Relaxed point defects in SrGeP2O8 (C2/c)

Each is one defect in a periodic cell, named by the atoms that it adds and removes. Nearby atoms may have rearranged, and its site needn't be the most stable one. Unless it was free, the lattice is the bulk crystal's, which may come from another functional.

In in place of one Sr atom (Ge10InO80P20Sr9, charge +1), loosely relaxed in HSE06:
120
Lattice="-8.1205 7.615 0.0129 4.7595 7.615 7.1341 3.3609 10.1534 -7.147" pbc="T T T"
Ge -0.665 14.002 -7.063
O 0.462 12.572 -6.421
O -1.742 13.875 -5.612
P 0.241 11.355 -5.469
Sr 2.522 8.508 -5.396
In 2.52 13.279 -5.352
P -3.216 13.903 -5.254
P -3.311 18.982 -5.267
O -1.178 11.345 -4.98
O -1.278 16.421 -5.026
O -3.593 17.645 -4.56
O -3.52 12.562 -4.534
O 1.352 11.587 -4.439
O 4.598 12.565 -4.308
O -3.436 15.07 -4.256
O 1.165 16.778 -4.306
Ge -2.37 11.421 -3.572
Ge -2.376 16.484 -3.576
O 2.289 13.842 -3.12
O -1.31 12.828 -2.861
O -1.347 17.927 -2.911
O -1.29 7.745 -2.847
O 2.161 8.735 -2.818
O -5.965 11.305 -2.785
O -1.246 20.425 -2.694
O -1.214 10.252 -2.645
O -1.204 15.341 -2.607
O 4.658 14.067 -2.188
O -3.487 11.501 -2.13
O -3.491 16.592 -2.141
P -1.5 8.935 -1.87
P -1.496 14.006 -1.865
P 3.176 14.013 -1.886
P -1.539 19.11 -1.927
Sr 0.867 6.65 -1.783
Sr 0.809 16.854 -1.782
P 3.178 8.92 -1.729
P -4.938 11.47 -1.701
Sr 0.745 11.611 -1.661
P 3.205 19.121 -1.656
O -2.954 8.962 -1.458
O 5.168 16.572 -1.479
O -2.996 19.13 -1.509
O -2.948 14.046 -1.439
O 2.836 15.33 -1.133
O -5.24 7.727 -0.965
O 2.859 10.254 -0.992
O -5.231 12.798 -0.951
O 2.924 12.835 -0.903
O -0.47 8.834 -0.785
O -0.471 13.825 -0.781
O -0.522 18.968 -0.829
O 2.933 20.416 -0.85
O -0.49 23.896 -0.812
O 3.009 7.764 -0.713
O -5.125 10.288 -0.713
O 3.001 17.909 -0.701
O -0.601 3.701 -0.48
Ge 4.021 11.426 -0.08
Ge 4.032 16.467 -0.069
Ge -4.065 8.874 -0.014
Ge -4.066 13.959 0.004
O 5.063 15.064 0.643
O -3.027 7.439 0.663
O -3.008 12.536 0.682
O -3.037 17.625 0.658
O 0.343 1.466 0.835
O 0.497 6.623 0.763
O 0.465 16.594 0.791
O 0.553 21.679 0.767
O 0.427 11.525 0.878
O 5.178 12.579 0.862
O 5.258 17.644 0.927
O -2.918 10.024 0.951
O -2.912 15.125 0.964
O -2.812 4.948 1.097
O 2.946 6.279 1.439
O -5.254 8.81 1.392
O 2.92 11.377 1.375
O 2.947 16.376 1.382
P 4.921 13.89 1.649
P -3.167 6.331 1.742
P -3.213 11.368 1.677
P -3.184 16.473 1.683
Sr -0.831 8.653 1.814
Sr -0.853 13.697 1.809
Sr -0.845 18.781 1.755
P 1.485 6.339 1.851
P 1.507 11.38 1.915
P 1.505 16.431 1.862
O -4.682 11.33 2.058
O 3.508 8.854 2.177
O 3.502 13.843 2.169
O 1.146 4.949 2.494
O 1.234 15.116 2.641
O 1.266 10.053 2.681
O 5.993 14.042 2.691
O -2.128 16.649 2.741
O -2.217 11.531 2.784
O 1.355 17.627 2.838
O 1.348 7.445 2.935
O 1.358 12.541 2.927
Ge 2.361 3.85 3.494
Ge 2.407 8.88 3.629
Ge 2.405 13.949 3.62
O -4.701 12.867 4.188
O -1.187 8.873 4.407
O -1.174 13.772 4.39
O 3.5 10.295 4.454
O 3.582 7.726 4.559
O 3.6 12.787 4.664
O 1.3 8.979 5.071
O 1.292 14.041 5.053
P 3.26 6.365 5.239
Sr -2.502 11.622 5.34
Sr -2.451 16.743 5.264
P 3.258 11.478 5.429
P -0.161 13.986 5.477
O 1.781 11.538 5.747
O -0.328 12.863 6.529

In in place of one Sr atom (Ge10InO80P20Sr9, atomic moments summing to 0.8 μB), loosely relaxed in HSE06:
120
Lattice="-8.1205 7.615 0.0129 4.7595 7.615 7.1341 3.3609 10.1534 -7.147" pbc="T T T"
O 0.373 12.533 -6.479
O -1.788 13.873 -5.682
P 0.194 11.368 -5.473
Sr 2.526 8.574 -5.375
In 2.526 13.445 -5.345
P -3.243 13.907 -5.269
P -3.274 18.986 -5.265
O -1.243 11.338 -5.012
O -1.291 16.418 -5.039
O -3.537 12.571 -4.532
O -3.563 17.647 -4.539
O 1.248 11.564 -4.405
O 1.159 16.698 -4.352
O 4.668 12.534 -4.268
O -3.437 15.073 -4.265
Ge -2.373 11.422 -3.572
Ge -2.377 16.495 -3.579
O -1.316 7.763 -2.883
O -1.314 12.839 -2.878
O -1.329 17.921 -2.893
O 2.164 8.765 -2.801
O -5.95 11.308 -2.792
O 2.173 13.815 -2.833
O -1.204 10.266 -2.626
O -1.208 15.344 -2.619
O -1.222 20.423 -2.642
O -3.48 11.508 -2.123
O 4.639 14.051 -2.147
O -3.485 16.586 -2.129
P -1.502 8.933 -1.881
P -1.5 14.01 -1.876
P -1.51 19.094 -1.894
Sr 0.838 6.621 -1.776
Sr 0.834 11.699 -1.779
Sr 0.842 16.799 -1.811
P 3.184 8.931 -1.713
P -4.933 11.473 -1.7
P 3.184 14.006 -1.733
P 3.195 19.101 -1.696
O -2.957 8.969 -1.464
O -2.953 14.043 -1.452
O 5.172 16.582 -1.469
O -2.962 19.122 -1.464
O -5.242 7.731 -0.966
O 2.885 10.264 -0.969
O -5.23 12.804 -0.955
O 2.879 15.341 -0.994
O 2.905 20.426 -0.942
O -0.479 3.673 -0.768
O -0.485 8.774 -0.792
O -0.48 13.842 -0.788
O -0.488 18.934 -0.805
O -0.481 23.977 -0.794
O 3.006 7.763 -0.711
O -5.12 10.3 -0.703
O 2.997 12.841 -0.724
O 3.009 17.921 -0.704
Ge -4.042 3.825 0.015
Ge -4.066 8.881 -0.014
Ge 4.056 11.421 -0.024
Ge -4.062 13.96 0
Ge 4.058 16.492 -0.029
O -3.021 7.458 0.662
O -3.003 12.538 0.684
O 5.11 15.075 0.666
O -3.004 17.619 0.681
O 0.435 1.408 0.8
O 0.509 6.541 0.764
O 0.477 11.538 0.783
O 0.487 16.624 0.771
O 0.5 21.685 0.772
O -2.899 10.033 0.943
O 5.226 12.577 0.925
O -2.889 15.119 0.946
O 5.244 17.644 0.937
O -2.88 4.965 0.981
O 2.962 6.268 1.442
O -5.196 8.805 1.426
O 2.951 11.345 1.428
O 2.959 16.412 1.425
P -3.19 6.31 1.696
P -3.194 11.368 1.684
P 4.935 13.907 1.672
P -3.183 16.453 1.687
Sr -0.841 8.598 1.782
Sr -0.847 13.678 1.783
Sr -0.837 18.764 1.77
P 1.503 6.311 1.859
P 1.502 11.373 1.867
P 1.507 16.45 1.859
O 3.488 8.808 2.112
O -4.65 11.332 2.101
O 3.486 13.872 2.11
O 1.204 4.965 2.58
O 1.217 10.04 2.611
O 1.215 15.116 2.601
O -2.179 11.534 2.777
O 5.959 14.075 2.755
O -2.159 16.623 2.771
O 1.331 7.458 2.895
O 1.325 12.542 2.871
O 1.334 17.621 2.861
Ge 2.37 3.824 3.539
Ge 2.384 8.881 3.567
Ge 2.384 13.959 3.564
O -4.682 12.846 4.249
O 3.444 10.303 4.264
O -1.191 8.796 4.365
O -1.194 13.821 4.354
O 3.561 7.731 4.521
O 3.56 12.804 4.527
O 1.286 8.976 5.023
O 1.276 14.049 5.01
P 3.264 6.39 5.249
P 3.264 11.471 5.272
Sr -2.517 11.678 5.344
Sr -2.517 16.792 5.339
P -0.176 14.006 5.441
O 1.81 11.518 5.692
O -0.35 12.848 6.456

In in place of one Sr atom (Ge10InO80P20Sr9, charge -1), loosely relaxed in HSE06:
120
Lattice="-8.1205 7.615 0.0129 4.7595 7.615 7.1341 3.3609 10.1534 -7.147" pbc="T T T"
O 0.288 12.5 -6.478
O -1.836 13.879 -5.719
P 0.139 11.361 -5.451
Sr 2.519 8.674 -5.356
In 2.524 13.79 -5.37
P -3.278 13.915 -5.268
P -3.228 18.977 -5.272
O -1.328 11.328 -5.045
O -1.31 16.426 -5.038
O -3.568 12.584 -4.517
O -3.538 17.655 -4.5
O 1.144 16.657 -4.374
O 1.112 11.453 -4.325
O 4.739 12.511 -4.268
O -3.452 15.082 -4.262
Ge -2.386 11.42 -3.575
Ge -2.383 16.502 -3.569
Ge -2.383 21.564 -3.574
O -1.332 7.764 -2.903
O -1.324 12.839 -2.887
O -1.31 17.909 -2.865
O 2.169 8.763 -2.783
O -5.928 11.308 -2.797
O 2.061 13.852 -2.653
O -1.214 10.263 -2.62
O -1.214 15.338 -2.625
O -1.204 20.419 -2.605
O -3.471 11.504 -2.109
O 4.6 14.026 -2.146
O -3.479 16.577 -2.106
P -1.51 8.924 -1.891
P -1.508 14.005 -1.884
P -1.492 19.082 -1.869
Sr 0.816 6.565 -1.769
Sr 0.858 11.714 -1.829
Sr 0.867 16.73 -1.831
P 3.187 8.929 -1.696
P -4.928 11.469 -1.693
P 3.166 14.004 -1.662
P 3.189 19.082 -1.718
O -2.963 8.96 -1.467
O -2.964 14.039 -1.466
O 5.17 16.574 -1.469
O -2.943 19.116 -1.436
O -0.36 3.728 -0.955
O -5.231 7.718 -0.959
O 2.887 20.424 -0.995
O 2.897 10.261 -0.95
O -5.223 12.798 -0.944
O 2.907 15.344 -0.913
O -0.496 8.738 -0.8
O -0.504 13.842 -0.783
O -0.469 18.92 -0.783
O -0.48 24.011 -0.778
O 3.003 7.757 -0.698
O -5.115 10.299 -0.696
O 3.022 12.833 -0.654
O 3.004 17.916 -0.715
Ge -4.061 8.882 -0.006
Ge 4.071 11.422 0.001
Ge -4.05 13.962 -0.002
Ge 4.07 16.503 -0.007
O 0.557 1.289 0.736
O -3.009 7.481 0.673
O 0.492 11.535 0.747
O -2.985 12.546 0.687
O 5.14 15.083 0.68
O -2.984 17.627 0.696
O 0.546 6.498 0.774
O 0.486 16.633 0.762
O 0.451 21.693 0.786
O -2.967 5.012 0.892
O -2.872 10.049 0.932
O -2.866 15.127 0.932
O 5.216 17.645 0.93
O 5.244 12.58 0.957
O 2.952 16.428 1.446
O 3.003 6.278 1.455
O -5.123 8.797 1.467
O 2.959 11.333 1.45
P -3.219 6.311 1.675
P -3.168 11.373 1.688
P 4.937 13.921 1.683
P -3.171 16.45 1.689
Sr -0.84 8.564 1.77
P 1.498 11.37 1.848
Sr -0.844 13.677 1.773
Sr -0.832 18.767 1.777
P 1.545 6.312 1.875
P 1.498 16.459 1.857
O 3.496 8.797 2.094
O -4.612 11.34 2.129
O 3.473 13.895 2.074
O 1.201 10.041 2.592
O 1.193 15.118 2.585
O 1.289 5.021 2.668
O -2.142 11.54 2.772
O 1.3 12.547 2.839
O 5.935 14.091 2.789
O -2.155 16.614 2.78
O 1.336 7.493 2.863
O 1.302 17.614 2.874
Ge 2.382 8.885 3.549
Ge 2.365 13.966 3.529
O 3.437 10.29 4.202
O -1.186 8.749 4.337
O -4.662 12.816 4.298
O -1.208 13.856 4.332
O 3.53 12.809 4.432
O 3.552 7.716 4.502
O 1.282 8.968 5.006
O 1.266 14.038 4.986
P 3.286 11.476 5.195
P 3.265 6.39 5.26
Sr -2.525 11.703 5.356
P -0.185 14.007 5.421
Sr -2.53 16.783 5.381
O 1.858 11.492 5.694
O -0.373 12.819 6.397
Ge 0.705 11.413 7.125

Se in place of one P atom (Ge10O80P19SeSr10, charge -1), loosely relaxed in r2SCAN:
120
Lattice="-8.1205 7.615 0.0129 4.7595 7.615 7.1341 3.3609 10.1534 -7.147" pbc="T T T"
O 0.31 12.506 -6.451
O 3.108 11.286 -6.093
O -1.818 13.862 -5.689
Sr 2.534 8.792 -5.402
P 0.077 11.359 -5.43
Sr 2.427 13.587 -5.29
P -3.275 13.929 -5.258
O -1.408 11.324 -5.091
O -1.178 16.365 -5.046
O -3.487 17.598 -4.596
O -3.606 12.595 -4.507
O 4.623 12.605 -4.412
O 0.99 11.541 -4.259
O 1.293 16.513 -4.344
O -3.423 15.082 -4.241
Ge -2.425 11.429 -3.578
Ge -2.328 16.524 -3.623
O -1.301 7.756 -2.852
O -1.338 12.832 -2.905
O 2.175 8.809 -2.805
O 2.11 13.799 -2.761
O -1.26 17.879 -2.829
O -1.239 10.263 -2.661
O -5.965 11.249 -2.719
O -1.212 20.41 -2.7
O -1.185 15.336 -2.643
O 4.613 14.028 -2.212
O -3.485 11.494 -2.091
O -3.455 16.615 -2.146
P -1.489 8.95 -1.868
P -1.507 14.008 -1.903
P -1.481 19.102 -1.901
Sr 0.881 6.647 -1.808
Sr 0.805 11.652 -1.754
Sr 0.841 16.743 -1.801
P 3.216 8.955 -1.728
P 3.18 13.991 -1.722
P 3.182 19.075 -1.717
P -4.935 11.438 -1.633
O -2.968 14.062 -1.491
O 5.165 16.576 -1.468
O -2.936 19.14 -1.463
O -2.93 8.958 -1.395
O 2.889 15.336 -0.984
O 2.873 20.406 -0.973
O 2.912 10.276 -0.95
O -5.23 12.796 -0.919
O -0.459 3.645 -0.762
O -5.169 7.708 -0.808
O -0.417 8.843 -0.815
O -0.496 13.825 -0.801
O -0.454 19.008 -0.798
O -0.469 23.945 -0.845
O 3.021 7.773 -0.73
O 3.022 12.849 -0.678
O 2.976 17.898 -0.718
O -5.078 10.286 -0.61
Ge 4.081 11.437 -0.013
Ge -4.039 13.976 -0.012
Ge 4.045 16.488 -0.015
Ge 4.055 21.554 -0.01
Ge -3.932 8.878 0.154
O 0.535 6.556 0.73
O -2.8 7.396 0.681
O -2.928 12.609 0.671
O 5.11 15.081 0.671
O -2.969 17.648 0.696
O 0.493 11.573 0.81
O 0.428 16.567 0.8
O 0.47 21.721 0.781
O -2.843 4.908 0.927
O -2.688 10.146 0.929
O -2.864 15.153 0.926
O 5.246 12.588 0.951
O 5.163 17.64 0.971
O 2.994 6.308 1.447
O 2.912 16.394 1.433
Se -6.657 8.834 1.464
O 2.975 11.357 1.46
P -3.08 6.248 1.693
O -4.726 8.791 1.74
P -3.104 11.438 1.686
P 4.945 13.926 1.695
P -3.173 16.47 1.69
P 1.525 6.326 1.838
Sr -0.781 8.61 1.776
Sr -0.828 13.749 1.801
Sr -0.85 18.801 1.798
P 1.522 11.392 1.892
P 1.467 16.435 1.885
O -4.578 11.392 2.047
O 3.487 8.825 2.088
O 3.488 13.885 2.132
O 1.202 4.983 2.537
O 1.222 10.052 2.63
O 1.2 15.111 2.662
O -2.137 11.667 2.82
O 5.967 14.086 2.784
O -2.162 16.622 2.795
O 1.33 7.472 2.879
O 1.333 12.547 2.915
O 1.261 17.614 2.878
Ge -5.749 11.389 3.465
Ge 2.394 8.882 3.566
Ge 2.396 13.956 3.604
O -4.714 12.824 4.21
O -1.192 8.762 4.328
O 3.472 10.284 4.256
O -1.187 13.957 4.406
O 3.561 7.708 4.488
O 3.578 12.791 4.547
O 1.284 8.951 5.025
O 1.302 14.037 5.069
P 3.249 6.362 5.219
P 3.281 11.444 5.283
Sr -2.55 11.682 5.367
Sr -2.501 16.696 5.361
P -0.155 14.032 5.502
O 1.815 11.469 5.68
O -0.368 12.805 6.437

Se in place of one P atom (Ge20O160P39SeSr20, charge +1), relaxed in r2SCAN:
240
Lattice="4.7595 -12.6917 7.1341 4.7595 12.6917 7.1341 -6.7218 0 14.2939" pbc="T T T"
O 1.107 -0.203 2.618
O 1.322 -2.709 2.915
O 1.197 2.453 2.947
Ge 2.415 3.9 3.622
O 1.283 -1.186 5.035
O 1.288 3.898 5.057
P 3.231 1.314 5.243
P 3.256 -8.84 5.266
P 3.265 -3.793 5.285
P 3.27 6.434 5.29
P -0.183 -1.225 5.451
O 1.802 -3.725 5.68
O 1.774 1.355 5.661
O 1.805 6.434 5.682
O -0.481 0.111 6.194
O -0.373 -2.393 6.456
O -0.377 2.688 6.456
Ge 0.692 -3.8 7.146
Ge 0.692 1.272 7.144
O 5.164 -11.264 7.783
O 1.767 -5.196 7.84
O 1.765 -0.137 7.818
O 1.769 4.938 7.822
O 5.227 -6.248 7.948
O 5.247 -1.141 7.919
O 5.245 3.918 7.92
O 5.243 9.005 7.938
O 1.845 -7.697 8.046
O 1.873 -2.638 8.073
O 1.873 2.434 8.07
O 1.868 7.503 8.09
O -0.406 -3.876 8.613
O -0.4 1.195 8.61
P 1.557 -6.378 8.824
P 1.571 -1.308 8.825
P 1.572 3.765 8.825
P 1.547 8.831 8.835
Sr 3.911 -4.044 8.939
Sr 3.917 1.014 8.923
Sr 3.914 6.073 8.937
Sr 3.845 11.044 8.935
Sr 3.821 -8.951 8.958
P -1.859 1.232 9.028
O 0.103 -6.408 9.245
O 0.11 -1.344 9.238
O 0.111 3.736 9.236
O 5.972 -7.698 9.805
O 5.966 -2.634 9.764
O -2.159 -0.099 9.783
O 5.973 2.427 9.761
O 5.968 7.491 9.761
O 2.627 -11.273 9.911
O 2.597 -6.264 9.91
O 2.597 -1.15 9.914
O 2.595 3.922 9.918
O 2.567 8.995 9.932
O 6.074 -5.197 10.022
O -2.058 -2.671 10.038
O 6.08 -0.134 10.018
O -2.05 2.404 10.032
O 6.072 4.929 10.018
Ge -0.988 -6.337 10.719
Ge 7.144 -3.781 10.708
Ge -0.98 -1.265 10.71
Ge -0.978 3.816 10.709
Ge 7.143 6.332 10.706
O 0.087 -4.926 11.401
O 0.113 0.143 11.379
O 0.087 5.224 11.4
O 3.564 -8.973 11.5
O 3.559 -3.919 11.499
O -4.567 -1.335 11.528
O 3.564 1.142 11.488
O 3.557 6.242 11.489
O 3.563 11.299 11.488
O 0.197 -7.497 11.645
O 0.22 2.654 11.63
O 0.194 -2.422 11.652
O 0.185 7.727 11.654
O 6.043 -3.72 12.174
O -2.076 -1.169 12.189
O 6.044 1.351 12.171
O -2.064 3.881 12.196
O 6.041 6.429 12.171
P -0.103 -8.829 12.399
P -0.106 -3.754 12.404
P 8.019 -1.213 12.407
P -0.068 1.32 12.372
P -0.11 6.396 12.405
Sr 2.232 -11.157 12.495
Sr 2.23 -6.076 12.507
Sr 2.248 -1.021 12.491
Sr 2.237 4.082 12.493
Sr 2.221 9.135 12.513
P 4.579 -8.825 12.6
P 4.583 -3.755 12.591
P -3.532 -1.211 12.613
P 4.583 1.313 12.58
P 4.58 6.397 12.583
O -1.566 -3.715 12.821
O 6.558 -1.183 12.817
O -1.538 1.354 12.771
O 6.552 3.887 12.799
O -1.57 6.421 12.824
O 4.28 -7.494 13.346
O 4.281 -2.423 13.34
O 4.272 2.647 13.326
O 4.282 7.728 13.338
O -3.829 0.121 13.391
O 0.923 -8.985 13.489
O 0.917 -3.913 13.496
O 0.931 1.16 13.483
O 0.913 6.238 13.497
O 0.915 11.307 13.493
O 4.39 -4.929 13.594
O -3.73 -2.387 13.606
O 4.389 0.149 13.595
O -3.721 2.675 13.618
O 4.376 5.221 13.581
Ge -2.598 1.282 14.226
Ge 5.455 -6.34 14.284
Ge -2.659 -3.81 14.288
Ge 5.455 -1.257 14.28
Ge 5.443 3.806 14.259
O -1.588 -5.213 14.977
O 6.509 -2.691 14.962
O -1.592 -0.136 14.969
O 6.532 2.415 14.958
O -1.608 4.94 14.989
O 1.879 -11.3 15.069
O 1.873 -6.231 15.073
O 1.878 -1.145 15.071
O 1.869 3.926 15.073
O 1.87 9.008 15.076
O -1.481 -7.718 15.222
O -1.493 -2.637 15.234
O 6.645 -0.102 15.222
O -1.487 2.441 15.223
O -1.484 7.514 15.233
O 4.361 -1.344 15.749
O 4.356 3.739 15.736
O 4.355 -6.421 15.751
O -3.752 -3.882 15.761
O -3.644 1.199 15.825
Sr 0.574 -9.123 16.045
P -1.782 -6.389 15.979
P -1.795 -1.308 15.979
P 6.352 1.24 15.964
P -1.802 3.769 15.987
P -1.781 8.85 15.982
Sr 0.558 -4.065 16.072
Sr 0.579 1.018 16.065
Se -5.249 1.23 16.148
Sr 0.56 6.095 16.071
Sr 0.562 11.175 16.062
P 2.896 -6.386 16.167
P 2.901 -1.308 16.163
P 2.899 3.77 16.16
P 2.895 8.847 16.167
O -3.241 -6.423 16.397
O 4.849 -3.891 16.378
O -3.266 -1.338 16.395
O 4.894 1.201 16.387
O -3.273 3.72 16.405
O 2.597 -7.717 16.922
O 2.593 -2.636 16.917
O 2.606 2.436 16.912
O 2.593 7.517 16.919
O -0.73 -11.299 17.025
O -0.758 -6.232 17.071
O -0.786 -1.135 17.078
O -0.791 3.918 17.087
O -0.757 9.015 17.073
O 2.695 -5.214 17.17
O 2.711 -0.131 17.163
O 2.704 4.943 17.164
Ge 3.787 1.276 17.847
Ge 3.765 -3.802 17.855
Ge -4.305 -1.352 17.91
O 4.846 -2.396 18.531
O -3.319 0.153 18.507
O 4.855 2.689 18.532
O 0.217 -9.008 18.648
O -3.269 -4.943 18.555
O 0.189 -3.921 18.647
O 0.207 1.16 18.636
O -3.23 5.258 18.574
O 0.196 6.234 18.645
O -3.161 -7.509 18.806
O -3.125 -2.45 18.838
O 4.959 0.11 18.785
O -3.184 2.651 18.789
O -3.159 7.753 18.819
O 2.673 -3.73 19.325
O 2.69 1.356 19.317
O 2.68 6.435 19.323
Sr -1.073 -11.155 19.493
P 4.653 -1.222 19.534
Sr -1.117 -6.099 19.645
Sr -1.1 -0.983 19.647
Sr -1.117 9.161 19.645
P 1.236 -8.835 19.742
P 1.212 -3.759 19.738
P 1.231 1.322 19.729
Sr -1.104 4.072 19.657
P 1.22 6.398 19.736
O 3.191 -1.19 19.945
O 3.197 3.899 19.947
O 0.924 -7.511 20.496
O 0.914 -2.427 20.489
O 0.925 2.655 20.477
O 0.918 7.732 20.487
O -2.461 1.138 20.616
O -2.448 -8.991 20.658
O 1.018 -4.933 20.744
O -2.443 -3.964 20.674
O 1.032 0.151 20.734
O 1.026 5.228 20.742
O -2.434 6.269 20.674
O -2.446 11.308 20.665
Ge 2.097 -6.33 21.428
Ge 2.1 -1.266 21.416
Ge 2.101 3.817 21.416
O 3.17 -2.675 22.106
O 3.171 2.403 22.086
O 3.281 -0.104 22.342
O 0.999 -6.42 22.898
O 1.009 -1.339 22.89
O 1.008 3.731 22.888
P 2.983 1.23 23.086
P -0.456 -6.371 23.322
P -0.451 -1.303 23.305
P -0.451 3.759 23.305
P -0.45 8.823 23.314
O 1.52 -3.879 23.537
O 1.536 1.196 23.535
Ge 0.424 1.273 24.999
O 1.493 -2.379 25.69
O 1.497 2.683 25.686
O 1.603 0.117 25.948
